Relaxed surfaces of K3SbSe4 (R3c)

Miller indices refer to the conventional cell with roughly a = 11.7 Å, c = 13.8 Å. A slab's termination, or an adsorbate's site, needn't be the most stable one. Unless it was free, the lattice is the bulk crystal's, which may come from another functional.

A (10-11) slab (12 K, 4 Sb and 16 Se atoms), relaxed in r2SCAN+rVV10 with the first 13 atoms held:
32
Lattice="7.955 0 0 -0.2483 7.9511 0 0 0 30.5403" pbc="T T F"
Se 1.63 4.763 12.039
K 3.414 7.304 13.164
Sb 3.212 3.313 13.33
K 7.392 7.122 13.34
K 7.194 3.136 13.652
Se 1.924 1.69 14.737
Se 4.603 4.749 14.813
Se 5.901 0.668 15.727
Se 0.484 5.625 16.012
K 2.968 7.488 17.137
K 2.91 3.507 17.314
Sb 6.941 7.161 17.304
K 6.888 3.185 17.625
Se 6.151 1.018 7.878
Se 0.728 5.958 8.098
K 3.205 7.824 9.239
K 3.247 3.932 9.378
Sb 7.182 7.476 9.364
K 7.253 3.481 9.722
Se 5.583 6.073 10.74
Se 0.882 0.919 10.907
Se 4.697 2.098 11.73
Se 5.358 5.819 18.705
Se 0.601 0.599 18.865
Se 4.497 1.792 19.656
Se 1.387 4.48 20.033
K 3.092 7.055 21.01
Sb 3.071 3.073 21.284
K 7.135 6.623 21.29
K 7.051 2.66 21.517
Se 4.563 4.558 22.596
Se 1.874 1.463 22.73
